Relaxed structures from a DFT study of gaseous FCN; name: cyanogen fluoride

They can include metastable forms and fragments. An ion may have rearranged or come apart. Learned potentials proposed many of the starting structures.

The neutral form of the molecule with SMILES FC#N (1 C, 1 F and 1 N atoms, singlet), relaxed in ωB97X-D3(BJ):
3
pbc="F F F"
F 1.222 0.11 0
C -0.039 -0.003 0
N -1.183 -0.107 0

The cation of the molecule with SMILES FC#N (1 C, 1 F and 1 N atoms, charge +1, doublet), relaxed in ωB97X-D3(BJ):
3
pbc="F F F"
F 1.2 0.114 0.039
C 0.005 0 0
N -1.205 -0.114 -0.039

The anion of the molecule with SMILES FC#N (1 C, 1 F and 1 N atoms, charge -1, doublet), relaxed in ωB97X-D3(BJ):
3
pbc="F F F"
F 1.318 -0.115 0.084
C -0.159 0.37 -0.106
N -1.16 -0.255 0.021
